Relaxed structures: P63/mmc Ti3AlC2(0001) on P63/mmc Cr2AlC(0001)

7 cells of Ti3AlC2(0001) on 9 of Cr2AlC(0001), with [1-540] along [11-20]; the film is strained by +4.4% and +4.4% in the plane and −2.4% along its normal. The learned potential PET-MAD placed the film on the substrate, for up to three pairs of terminations. DFT then relaxed up to 6 Å on each side of the interface, with the rest of the substrate held and the rest of the film rigid, and the same atoms of each slab alone.

The interface (32 Al, 46 C, 36 Cr and 42 Ti atoms), relaxed in r2SCAN+rVV10:
156
Lattice="8.4727 0 0 -4.2363 7.3376 0 0 0 43.2" pbc="T T F"
Al -0.005 1.637 7.148
Al 2.819 1.637 7.148
Al 5.644 1.637 7.148
Al -1.417 4.082 7.148
Al 1.407 4.082 7.148
Al 4.231 4.082 7.148
Al -2.829 6.528 7.148
Al -0.005 6.528 7.148
Al 2.819 6.528 7.148
Cr 1.412 0.818 9.324
Cr 4.236 0.818 9.324
Cr 7.06 0.818 9.324
Cr 0 3.264 9.324
Cr 2.824 3.264 9.324
Cr 5.648 3.264 9.324
Cr -1.412 5.71 9.324
Cr 1.412 5.71 9.324
Cr 4.236 5.71 9.324
C 0 0.004 10.382
C 2.824 0.004 10.382
C 5.648 0.004 10.382
C -1.412 2.45 10.382
C 1.412 2.45 10.382
C 4.236 2.45 10.382
C -2.824 4.895 10.382
C 0 4.895 10.382
C 2.824 4.895 10.382
Cr 0.001 1.633 11.463
Cr 2.825 1.633 11.463
Cr 5.649 1.633 11.463
Cr -1.411 4.079 11.463
Cr 1.413 4.079 11.463
Cr 4.237 4.079 11.463
Cr -2.823 6.525 11.463
Cr 0.001 6.525 11.463
Cr 2.825 6.525 11.463
Al 1.411 0.826 13.545
Al 4.229 0.829 13.538
Al 7.056 0.813 13.545
Al -0.011 3.266 13.544
Al 2.82 3.275 13.543
Al 5.637 3.26 13.543
Al -1.423 5.708 13.539
Al 1.415 5.709 13.538
Al 4.24 5.708 13.544
Cr -0.005 1.633 15.637
Cr 5.651 1.632 15.631
Cr 2.84 1.662 15.633
Cr -1.446 4.081 15.63
Cr 1.41 4.068 15.629
Cr -2.83 6.534 15.63
Cr 0.001 6.524 15.604
Cr 2.84 6.495 15.636
Cr 4.237 4.079 15.666
C 0.025 0.003 16.708
C 2.845 0.052 16.676
C 4.242 2.442 16.746
C 7.039 2.424 16.706
C 1.387 2.471 16.706
C -2.823 4.908 16.737
C -0.052 4.89 16.679
C 2.821 4.889 16.738
C 1.436 7.297 16.68
Cr 4.309 0.788 17.746
Cr 1.452 0.867 17.748
Cr -0.074 3.279 17.748
Cr 1.354 5.652 17.726
Cr -1.424 5.795 17.729
Cr 7.067 0.759 17.753
Cr 2.803 3.259 17.78
Cr 5.654 3.26 17.783
Cr 4.244 5.723 17.784
Ti 3.438 0.953 20.093
Ti 6.571 1.995 20.085
Ti 1.138 3.041 20.087
Ti 4.146 4.092 20.095
Ti -1.258 5.044 20.094
Ti 1.779 6.281 20.097
Ti -3.72 7.24 20.084
C 5.326 0.626 21.146
C 0.556 4.807 21.143
C -1.908 6.848 21.146
C -0.08 1.647 21.163
C 2.935 2.712 21.169
C 5.957 3.725 21.166
C 3.559 5.845 21.165
Ti 7.18 0.264 22.419
Ti 1.715 1.294 22.423
Ti 4.751 2.341 22.412
Ti -0.681 3.386 22.42
Ti 2.334 4.45 22.414
Ti -3.106 5.487 22.412
Ti -0.091 6.535 22.408
C 3.543 0.942 23.698
C 6.572 1.993 23.699
C 1.127 3.044 23.698
C 4.149 4.091 23.705
C -1.292 5.137 23.698
C 1.726 6.192 23.7
C -3.717 7.234 23.699
Ti 5.364 0.598 24.73
Ti -0.083 1.647 24.73
Ti 2.943 2.695 24.73
Ti 5.969 3.743 24.73
Ti 0.522 4.791 24.73
Ti 3.548 5.839 24.73
Ti -1.899 6.888 24.73
Al 7.181 0.248 26.977
Al 1.734 1.296 26.977
Al 4.76 2.344 26.977
Al -0.687 3.392 26.977
Al 2.339 4.441 26.977
Al -3.107 5.489 26.977
Al -0.081 6.537 26.977
Ti 5.364 0.598 29.226
Ti -0.082 1.646 29.226
Ti 2.944 2.694 29.226
Ti 5.969 3.743 29.226
Ti 0.523 4.791 29.226
Ti 3.549 5.839 29.226
Ti -1.898 6.887 29.226
C 3.548 0.948 30.255
C 6.574 1.997 30.255
C 1.128 3.045 30.255
C 4.154 4.093 30.255
C -1.293 5.141 30.255
C 1.733 6.189 30.255
C -3.714 7.238 30.255
Ti 7.177 0.249 31.514
Ti 1.731 1.297 31.514
Ti 4.756 2.346 31.514
Ti -0.69 3.394 31.514
Ti 2.336 4.442 31.514
Ti -3.111 5.49 31.514
Ti -0.085 6.538 31.514
C 5.363 0.598 32.78
C -0.084 1.646 32.78
C 2.942 2.694 32.78
C 5.968 3.743 32.78
C 0.521 4.791 32.78
C 3.547 5.839 32.78
C -1.899 6.887 32.78
Ti 3.546 0.947 33.811
Ti 6.572 1.995 33.811
Ti 1.126 3.044 33.811
Ti 4.152 4.092 33.811
Ti -1.295 5.14 33.811
Ti 1.731 6.188 33.811
Ti -3.716 7.237 33.811
Al 7.187 0.251 36.006
Al 1.74 1.299 36.006
Al 4.766 2.347 36.006
Al -0.681 3.395 36.006
Al 2.345 4.443 36.006
Al -3.102 5.492 36.006
Al -0.076 6.54 36.006

The strained slab of P63/mmc Ti3AlC2(0001) alone (14 Al, 28 C and 42 Ti atoms), relaxed in r2SCAN+rVV10:
84
Lattice="8.4727 0 0 -4.2363 7.3376 0 0 0 28.8" pbc="T T F"
Ti 3.524 0.951 6.453
Ti 6.55 2 6.453
Ti 1.103 3.048 6.453
Ti 4.129 4.096 6.453
Ti -1.318 5.144 6.453
Ti 1.708 6.192 6.453
Ti -3.739 7.241 6.453
C 5.346 0.603 7.381
C -0.101 1.652 7.381
C 2.925 2.7 7.381
C 5.951 3.748 7.381
C 0.504 4.796 7.381
C 3.53 5.845 7.381
C -1.917 6.893 7.381
Ti 7.162 0.254 8.719
Ti 1.716 1.302 8.719
Ti 4.741 2.35 8.719
Ti -0.705 3.398 8.719
Ti 2.321 4.446 8.719
Ti -3.126 5.495 8.719
Ti -0.1 6.543 8.719
C 3.531 0.951 9.972
C 6.557 1.999 9.972
C 1.11 3.047 9.972
C 4.136 4.095 9.972
C -1.31 5.144 9.972
C 1.716 6.192 9.972
C -3.731 7.24 9.972
Ti 5.348 0.601 11.001
Ti -0.099 1.65 11.001
Ti 2.927 2.698 11.001
Ti 5.953 3.746 11.001
Ti 0.506 4.794 11.001
Ti 3.532 5.843 11.001
Ti -1.915 6.891 11.001
Al 7.165 0.251 13.249
Al 1.718 1.299 13.249
Al 4.744 2.347 13.249
Al -0.703 3.395 13.249
Al 2.323 4.444 13.249
Al -3.124 5.492 13.249
Al -0.098 6.54 13.249
Ti 5.348 0.601 15.498
Ti -0.099 1.649 15.498
Ti 2.927 2.697 15.498
Ti 5.953 3.746 15.498
Ti 0.506 4.794 15.498
Ti 3.532 5.842 15.498
Ti -1.914 6.89 15.498
C 3.532 0.952 16.526
C 6.558 2 16.526
C 1.111 3.048 16.526
C 4.137 4.096 16.526
C -1.309 5.144 16.526
C 1.716 6.193 16.526
C -3.73 7.241 16.526
Ti 7.161 0.252 17.786
Ti 1.714 1.3 17.786
Ti 4.74 2.349 17.786
Ti -0.706 3.397 17.786
Ti 2.319 4.445 17.786
Ti -3.127 5.493 17.786
Ti -0.101 6.542 17.786
C 5.346 0.601 19.052
C -0.1 1.649 19.052
C 2.926 2.697 19.052
C 5.952 3.746 19.052
C 0.505 4.794 19.052
C 3.531 5.842 19.052
C -1.916 6.89 19.052
Ti 3.53 0.95 20.083
Ti 6.556 1.998 20.083
Ti 1.109 3.047 20.083
Ti 4.135 4.095 20.083
Ti -1.311 5.143 20.083
Ti 1.715 6.191 20.083
Ti -3.732 7.24 20.083
Al 7.17 0.254 22.278
Al 1.724 1.302 22.278
Al 4.75 2.35 22.278
Al -0.697 3.398 22.278
Al 2.329 4.447 22.278
Al -3.118 5.495 22.278
Al -0.092 6.543 22.278

The interface (32 Al, 46 C, 36 Cr and 42 Ti atoms), relaxed in r2SCAN+rVV10:
156
Lattice="8.4727 0 0 -4.2363 7.3376 0 0 0 43.2" pbc="T T F"
Al -0.005 1.637 7.308
Al 2.819 1.637 7.308
Al 5.644 1.637 7.308
Al -1.417 4.082 7.308
Al 1.407 4.082 7.308
Al 4.231 4.082 7.308
Al -2.829 6.528 7.308
Al -0.005 6.528 7.308
Al 2.819 6.528 7.308
Cr 1.412 0.818 9.484
Cr 4.236 0.818 9.484
Cr 7.06 0.818 9.484
Cr 0 3.264 9.484
Cr 2.824 3.264 9.484
Cr 5.648 3.264 9.484
Cr -1.412 5.71 9.484
Cr 1.412 5.71 9.484
Cr 4.236 5.71 9.484
C 0 0.004 10.542
C 2.824 0.004 10.542
C 5.648 0.004 10.542
C -1.412 2.45 10.542
C 1.412 2.45 10.542
C 4.236 2.45 10.542
C -2.824 4.895 10.542
C 0 4.895 10.542
C 2.824 4.895 10.542
Cr 0.001 1.633 11.623
Cr 2.825 1.633 11.623
Cr 5.649 1.633 11.623
Cr -1.411 4.079 11.623
Cr 1.413 4.079 11.623
Cr 4.237 4.079 11.623
Cr -2.823 6.525 11.623
Cr 0.001 6.525 11.623
Cr 2.825 6.525 11.623
Al 1.407 0.815 13.695
Al 4.236 0.81 13.698
Al 7.064 0.821 13.695
Al -0.002 3.271 13.7
Al 2.812 3.268 13.7
Al 5.651 3.272 13.699
Al -1.411 5.709 13.698
Al 1.405 5.708 13.699
Al 4.231 5.715 13.696
Cr 0.014 1.644 15.784
Cr 2.821 1.617 15.765
Cr 5.662 1.634 15.764
Cr -1.399 4.083 15.799
Cr 1.402 4.087 15.799
Cr 4.232 4.089 15.767
Cr -2.816 6.506 15.783
Cr 0.001 6.51 15.799
Cr 2.811 6.527 15.781
C 0.002 0.004 16.847
C 4.239 2.445 16.785
C 5.65 0.019 16.859
C 1.428 2.438 16.86
C -1.398 2.458 16.854
C 0.003 4.892 16.897
C 2.812 4.899 16.856
C 5.634 4.884 16.862
C -1.406 7.32 16.852
Cr 1.417 0.789 17.884
Cr 4.228 0.839 17.872
Cr 7.086 0.831 17.88
Cr 0.032 3.246 17.942
Cr 5.63 3.242 17.872
Cr 2.85 3.259 17.867
Cr -1.444 5.692 17.942
Cr 1.417 5.743 17.942
Cr 4.215 5.728 17.884
Al 4.223 2.446 19.95
Al 0.193 1.613 19.996
Al -1.458 3.853 19.998
Al 1.647 4.133 19.995
Al -2.938 6.35 20.003
Al -0.166 6.675 19.999
Al 2.731 6.706 19.996
Ti 3.028 1.025 22.253
Ti 6.06 2.114 22.251
Ti 0.54 3.16 22.343
Ti 3.601 4.191 22.256
Ti -1.777 5.284 22.348
Ti 1.223 6.229 22.346
Ti 4.23 7.335 22.347
C 4.842 0.699 23.29
C -0.63 1.742 23.349
C 2.423 2.789 23.29
C 5.443 3.837 23.289
C 0 4.889 23.377
C 3.04 5.916 23.351
C -2.408 7.007 23.352
Ti 6.649 0.351 24.604
Ti 1.22 1.399 24.604
Ti 4.237 2.442 24.577
Ti -1.229 3.486 24.616
Ti 1.828 4.526 24.618
Ti 4.84 5.576 24.605
Ti -0.601 6.653 24.617
C 3.027 1.041 25.879
C 6.053 2.09 25.879
C 0.606 3.138 25.879
C 3.632 4.186 25.879
C -1.815 5.234 25.879
C 1.211 6.282 25.879
C 4.237 7.331 25.879
Ti 4.843 0.692 26.909
Ti -0.604 1.74 26.909
Ti 2.422 2.788 26.909
Ti 5.448 3.837 26.909
Ti 0.001 4.885 26.909
Ti 3.027 5.933 26.909
Ti -2.419 6.981 26.909
Al 6.659 0.345 29.157
Al 1.212 1.393 29.157
Al 4.238 2.441 29.157
Al -1.208 3.489 29.157
Al 1.817 4.538 29.157
Al 4.843 5.586 29.157
Al -0.603 6.634 29.157
Ti 4.843 0.692 31.407
Ti -0.604 1.74 31.407
Ti 2.422 2.788 31.407
Ti 5.448 3.837 31.407
Ti 0.001 4.885 31.407
Ti 3.028 5.933 31.407
Ti -2.419 6.981 31.407
C 3.028 1.042 32.433
C 6.054 2.09 32.433
C 0.607 3.139 32.433
C 3.633 4.187 32.433
C -1.814 5.235 32.433
C 1.212 6.283 32.433
C 4.238 7.331 32.433
Ti 6.658 0.343 33.669
Ti 1.211 1.391 33.669
Ti 4.237 2.439 33.669
Ti -1.209 3.487 33.669
Ti 1.817 4.535 33.669
Ti 4.843 5.584 33.669
Ti -0.604 6.632 33.669
C 4.844 0.692 35.008
C -0.603 1.741 35.008
C 2.423 2.789 35.008
C 5.449 3.837 35.008
C 0.002 4.885 35.008
C 3.028 5.934 35.008
C -2.419 6.982 35.008
Ti 3.027 1.042 35.887
Ti 6.053 2.09 35.887
Ti 0.606 3.138 35.887
Ti 3.632 4.186 35.887
Ti -1.815 5.235 35.887
Ti 1.211 6.283 35.887
Ti 4.237 7.331 35.887

The strained slab of P63/mmc Ti3AlC2(0001) alone (14 Al, 28 C and 42 Ti atoms), relaxed in r2SCAN+rVV10:
84
Lattice="8.4727 0 0 -4.2363 7.3376 0 0 0 28.8" pbc="T T F"
Al 6.656 0.343 6.508
Al 1.209 1.391 6.508
Al 4.235 2.44 6.508
Al -1.212 3.488 6.508
Al 1.814 4.536 6.508
Al 4.84 5.584 6.508
Al -0.607 6.632 6.508
Ti 8.461 0.003 8.683
Ti 3.014 1.051 8.683
Ti 6.04 2.099 8.683
Ti 0.594 3.147 8.683
Ti 3.619 4.196 8.683
Ti -1.827 5.244 8.683
Ti 1.199 6.292 8.683
C 4.84 0.7 9.732
C -0.607 1.748 9.732
C 2.419 2.796 9.732
C 5.445 3.844 9.732
C -0.001 4.893 9.732
C 3.025 5.941 9.732
C -2.422 6.989 9.732
Ti 6.655 0.349 10.994
Ti 1.208 1.397 10.994
Ti 4.234 2.445 10.994
Ti -1.213 3.493 10.994
Ti 1.813 4.542 10.994
Ti 4.839 5.59 10.994
Ti -0.607 6.638 10.994
C 3.023 1.044 12.272
C 6.048 2.093 12.272
C 0.602 3.141 12.272
C 3.628 4.189 12.272
C -1.819 5.237 12.272
C 1.207 6.286 12.272
C 4.233 7.334 12.272
Ti 4.839 0.695 13.302
Ti -0.608 1.743 13.302
Ti 2.418 2.792 13.302
Ti 5.444 3.84 13.302
Ti -0.003 4.888 13.302
Ti 3.023 5.936 13.302
Ti -2.424 6.984 13.302
Al 6.655 0.348 15.55
Al 1.208 1.396 15.55
Al 4.234 2.444 15.55
Al -1.213 3.493 15.55
Al 1.813 4.541 15.55
Al 4.839 5.589 15.55
Al -0.608 6.637 15.55
Ti 4.839 0.695 17.799
Ti -0.608 1.743 17.799
Ti 2.418 2.792 17.799
Ti 5.444 3.84 17.799
Ti -0.003 4.888 17.799
Ti 3.023 5.936 17.799
Ti -2.423 6.984 17.799
C 3.024 1.045 18.826
C 6.049 2.094 18.826
C 0.603 3.142 18.826
C 3.629 4.19 18.826
C -1.818 5.238 18.826
C 1.208 6.286 18.826
C 4.234 7.335 18.826
Ti 6.654 0.346 20.061
Ti 1.207 1.394 20.061
Ti 4.233 2.442 20.061
Ti -1.214 3.49 20.061
Ti 1.812 4.539 20.061
Ti 4.838 5.587 20.061
Ti -0.608 6.635 20.061
C 4.839 0.696 21.401
C -0.607 1.744 21.401
C 2.419 2.792 21.401
C 5.445 3.84 21.401
C -0.002 4.888 21.401
C 3.024 5.937 21.401
C -2.423 6.985 21.401
Ti 3.023 1.045 22.279
Ti 6.048 2.093 22.279
Ti 0.602 3.141 22.279
Ti 3.628 4.189 22.279
Ti -1.819 5.238 22.279
Ti 1.207 6.286 22.279
Ti 4.233 7.334 22.279

The interface (32 Al, 46 C, 36 Cr and 42 Ti atoms), relaxed in r2SCAN+rVV10:
156
Lattice="8.4727 0 0 -4.2363 7.3376 0 0 0 43.2" pbc="T T F"
Cr 0.002 1.631 7.175
Cr 2.827 1.631 7.175
Cr 5.651 1.631 7.175
Cr -1.41 4.077 7.175
Cr 1.414 4.077 7.175
Cr 4.239 4.077 7.175
Cr -2.822 6.523 7.175
Cr 0.002 6.523 7.175
Cr 2.827 6.523 7.175
C 0.002 0.001 8.186
C 2.826 0.001 8.186
C 5.65 0.001 8.186
C -1.411 2.447 8.186
C 1.414 2.447 8.186
C 4.238 2.447 8.186
C -2.823 4.893 8.186
C 0.002 4.893 8.186
C 2.826 4.893 8.186
Cr 1.416 0.817 9.28
Cr 4.24 0.817 9.28
Cr 7.064 0.817 9.28
Cr 0.004 3.262 9.28
Cr 2.828 3.262 9.28
Cr 5.652 3.262 9.28
Cr -1.408 5.708 9.28
Cr 1.416 5.708 9.28
Cr 4.24 5.708 9.28
Al 0 1.631 11.379
Al 2.824 1.631 11.379
Al 5.648 1.631 11.379
Al -1.412 4.076 11.379
Al 1.412 4.076 11.379
Al 4.236 4.076 11.379
Al -2.824 6.522 11.379
Al 0 6.522 11.379
Al 2.824 6.522 11.379
Cr 4.231 0.82 13.446
Cr 7.065 0.816 13.445
Cr 1.41 0.809 13.455
Cr 0.001 3.274 13.456
Cr 2.832 3.264 13.456
Cr 5.659 3.276 13.464
Cr -1.421 5.711 13.473
Cr 1.408 5.706 13.451
Cr 4.248 5.695 13.468
C 2.811 0.005 14.531
C 5.648 0 14.503
C 1.415 2.449 14.515
C 4.243 2.447 14.518
C -1.4 2.457 14.521
C 0.002 4.903 14.533
C 2.832 4.879 14.528
C 4.236 7.332 14.52
C -2.819 4.892 14.561
Cr 5.66 1.631 15.549
Cr 0.008 1.631 15.565
Cr 2.824 1.638 15.575
Cr -1.391 4.083 15.619
Cr 1.417 4.075 15.578
Cr 4.244 4.061 15.614
Cr -2.837 6.526 15.623
Cr -0.007 6.54 15.576
Cr 2.82 6.513 15.557
Al 7.103 0.703 17.559
Al 4.313 0.997 17.61
Al 1.249 5.731 17.626
Al 1.466 0.844 17.729
Al 0.059 3.132 17.739
Al 5.812 3.232 17.709
Al 2.756 3.298 17.744
Al 4.122 5.625 17.728
Al -1.46 5.797 17.739
Ti 4.511 3.403 20.143
Ti -0.919 4.396 20.146
Ti -3.258 6.527 20.145
Ti 3.942 0.148 20.153
Ti 6.959 1.333 20.162
Ti 1.535 2.322 20.164
Ti 2.194 5.457 20.16
C 1.546 7.213 21.143
C 0.32 0.929 21.162
C 3.358 1.949 21.157
C 6.344 3.037 21.188
C 0.934 4.073 21.161
C 3.976 5.14 21.194
C -1.485 6.14 21.205
Ti 5.152 1.624 22.441
Ti 0.333 5.8 22.449
Ti 3.363 6.874 22.444
Ti 2.148 0.573 22.457
Ti -0.28 2.675 22.456
Ti 2.746 3.716 22.461
Ti -2.703 4.766 22.453
C 3.96 0.219 23.723
C 6.983 1.27 23.723
C 1.538 2.317 23.72
C 4.558 3.364 23.724
C -0.88 4.411 23.727
C 2.144 5.463 23.722
C -3.305 6.514 23.728
Ti 0.331 0.921 24.752
Ti 3.357 1.969 24.752
Ti 6.383 3.017 24.752
Ti 0.937 4.065 24.752
Ti 3.963 5.114 24.752
Ti -1.484 6.162 24.752
Ti 1.542 7.21 24.752
Al 2.148 0.57 27
Al 5.175 1.618 27
Al -0.272 2.667 27
Al 2.754 3.715 27
Al -2.693 4.763 27
Al 0.333 5.811 27
Al 3.359 6.859 27
Ti 0.332 0.92 29.249
Ti 3.358 1.969 29.249
Ti 6.384 3.017 29.249
Ti 0.937 4.065 29.249
Ti 3.963 5.113 29.249
Ti -1.484 6.162 29.249
Ti 1.542 7.21 29.249
C 3.963 0.223 30.277
C 6.989 1.271 30.277
C 1.542 2.319 30.277
C 4.568 3.367 30.277
C -0.879 4.415 30.277
C 2.147 5.464 30.277
C -3.3 6.512 30.277
Ti 2.145 0.572 31.537
Ti 5.171 1.62 31.537
Ti -0.276 2.668 31.537
Ti 2.75 3.716 31.537
Ti -2.697 4.764 31.537
Ti 0.329 5.813 31.537
Ti 3.355 6.861 31.537
C 0.331 0.92 32.803
C 3.356 1.968 32.803
C 6.382 3.017 32.803
C 0.936 4.065 32.803
C 3.962 5.113 32.803
C -1.485 6.161 32.803
C 1.541 7.21 32.803
Ti 3.961 0.221 33.834
Ti 6.987 1.27 33.834
Ti 1.54 2.318 33.834
Ti 4.566 3.366 33.834
Ti -0.881 4.414 33.834
Ti 2.145 5.463 33.834
Ti -3.301 6.511 33.834
Al 2.154 0.573 36.029
Al 5.18 1.621 36.029
Al -0.266 2.669 36.029
Al 2.76 3.718 36.029
Al -2.687 4.766 36.029
Al 0.339 5.814 36.029
Al 3.365 6.862 36.029
